Relaxed surfaces of ZnFe7Si4O16 (Pc)

Miller indices refer to the conventional cell with roughly a = 7.8 Å, b = 10.5 Å, c = 7.8 Å, beta = 103.2°. A slab's termination, or an adsorbate's site, needn't be the most stable one. Unless it was free, the lattice is the bulk crystal's, which may come from another functional.

A (010) slab with O added as an adsorbate (Fe14O33Si8Zn2), relaxed in r2SCAN+U with the first 18 atoms held:
57
Lattice="7.7664 0 0 -1.7495 7.5748 0 0 0 23.969" pbc="T T F"
Fe 0.496 3.074 6.222
O 4.322 0.869 6.334
O 2.254 2.479 6.329
O -0.476 4.656 6.333
O 5.257 6.309 6.338
Zn 3.545 6.912 6.33
Si 2.894 1.173 7.049
Si 5.873 4.985 7.053
O 4.881 3.728 7.239
O 0.144 7.497 7.238
O -0.336 2.029 7.667
O 2.659 5.793 7.68
Fe 5.351 1.937 8.104
Fe 3.026 3.752 8.094
Fe 0.588 5.695 8.091
Fe -1.704 7.554 8.106
O 3.321 1.733 8.563
O 6.322 5.527 8.567
O 5.865 0.058 9.06
O 1.106 3.841 9.088
Si 0.1 2.576 9.176
Si 3.102 6.358 9.197
O 0.658 1.206 9.871
O 6.411 2.815 9.875
O 3.713 5.027 9.902
O 1.664 6.646 9.903
Fe 2.677 0.891 10.418
Fe 5.64 4.684 10.418
Fe 1.784 4.641 11.116
Fe 6.659 1.015 11.164
O 2.668 2.792 11.45
O 4.771 1.248 11.633
O -0.248 5.003 11.567
O 5.549 6.766 11.61
Si 4.047 2.558 12.312
Si -0.791 6.362 12.307
O 2.023 0.005 12.382
O -0.246 2.093 12.386
O 5.007 3.874 12.416
O 2.435 5.461 12.936
Fe 1.47 1.93 13.27
Fe -0.837 3.664 13.36
Fe 4.449 5.695 13.518
Fe 2.122 7.507 13.457
O 3.446 2.01 13.754
O -1.205 5.756 13.806
O 0.934 3.695 14.225
O 3.987 7.539 14.16
Si 1.973 4.92 14.453
O 6.134 2.628 14.664
O 3.392 4.494 15.134
O 1.259 6.241 15.094
Si 6.198 1.07 15.306
Fe -0.508 6.929 15.33
Zn 4.231 2.832 15.54
O -0.037 0.664 15.68
O 5.003 1.309 16.374

A (010) slab with O added as an adsorbate (Fe14O33Si8Zn2, net moment 2 μB), relaxed in r2SCAN+U with the first 18 atoms held:
57
Lattice="7.7664 0 0 -1.7495 7.5748 0 0 0 23.969" pbc="T T F"
Fe 0.496 3.074 6.222
O 4.322 0.869 6.334
O 2.254 2.479 6.329
O -0.476 4.656 6.333
O 5.257 6.309 6.338
Zn 3.545 6.912 6.33
Si 2.894 1.173 7.049
Si 5.873 4.985 7.053
O 4.881 3.728 7.239
O 0.144 7.497 7.238
O -0.336 2.029 7.667
O 2.659 5.793 7.68
Fe 5.351 1.937 8.104
Fe 3.026 3.752 8.094
Fe 0.588 5.695 8.091
Fe -1.704 7.554 8.106
O 3.321 1.733 8.563
O 6.322 5.527 8.567
O 5.863 0.039 9.04
O 1.132 3.829 9.09
Si 0.099 2.577 9.184
Si 3.079 6.367 9.196
O 0.676 1.198 9.847
O 6.422 2.889 9.863
O 3.672 5.038 9.933
O 1.644 6.678 9.898
Fe 2.67 0.906 10.404
Fe 5.642 4.673 10.393
Fe 6.691 0.842 11.1
Fe 1.93 4.554 11.119
O 2.754 2.705 11.497
O 5.708 6.502 11.597
O -0.004 4.888 11.689
O 4.813 1.103 11.756
O 0.021 1.925 12.438
Si 4.108 2.443 12.363
O 5.097 3.749 12.419
Si -0.655 6.232 12.357
O 0.329 7.511 12.561
O 2.577 5.366 13.002
Fe -0.659 3.548 13.172
Fe 2.321 7.409 13.406
Fe 4.61 5.547 13.499
Fe 1.459 1.688 13.59
O 3.49 1.899 13.83
O -1.071 5.607 13.857
O 1.128 3.521 14.236
O 4.189 7.407 14.172
O 6.264 2.565 14.519
Si 2.163 4.763 14.504
Si 6.479 1.041 15.14
O 0.391 0.779 15.175
O 3.583 4.34 15.176
O 1.439 6.023 15.234
Fe -0.297 6.725 15.299
Zn 4.497 2.707 15.545
O 5.473 1.248 16.387

A (010) slab with O added as an adsorbate (Fe14O33Si8Zn2), relaxed in r2SCAN+U with the first 18 atoms held:
57
Lattice="7.7664 0 0 -1.7495 7.5748 0 0 0 23.969" pbc="T T F"
Fe 0.496 3.074 6.222
O 4.322 0.869 6.334
O 2.254 2.479 6.329
O -0.476 4.656 6.333
O 5.257 6.309 6.338
Zn 3.545 6.912 6.33
Si 2.894 1.173 7.049
Si 5.873 4.985 7.053
O 4.881 3.728 7.239
O 0.144 7.497 7.238
O -0.336 2.029 7.667
O 2.659 5.793 7.68
Fe 5.351 1.937 8.104
Fe 3.026 3.752 8.094
Fe 0.588 5.695 8.091
Fe -1.704 7.554 8.106
O 3.321 1.733 8.563
O 6.322 5.527 8.567
O 5.858 0.039 9.036
O 1.117 3.848 9.119
Si 0.101 2.577 9.198
Si 3.099 6.349 9.18
O 0.689 1.225 9.89
O 6.42 2.86 9.882
O 3.668 4.991 9.883
O 1.65 6.596 9.886
Fe 2.633 0.907 10.413
Fe 5.656 4.664 10.419
Fe 6.5 0.871 11.109
Fe 1.865 4.802 11.156
O 4.507 1.323 11.435
O 2.522 3.011 11.616
O -0.051 5.014 11.622
O 5.562 6.551 11.554
Si 3.96 2.609 12.3
Si -0.769 6.319 12.308
O 1.931 0.054 12.372
O 5.019 3.847 12.414
O 2.727 5.873 12.389
O 7.15 1.671 12.935
Fe 2.192 7.53 13.238
Fe 4.374 5.65 13.385
Fe 1.449 1.823 13.464
Fe -0.84 3.696 13.515
O 3.568 1.894 13.739
O -1.268 5.773 13.803
O 1.048 3.642 14.169
O 4.002 7.396 14.232
Si 6.722 1.104 14.453
O 3.539 4.653 14.689
O 0.4 0.693 15.095
O 5.994 2.398 15.128
Si 2.009 4.334 15.33
Fe -0.283 6.701 15.342
Zn 4.184 2.818 15.541
O 1.236 5.703 15.74
O 2.526 3.21 16.375
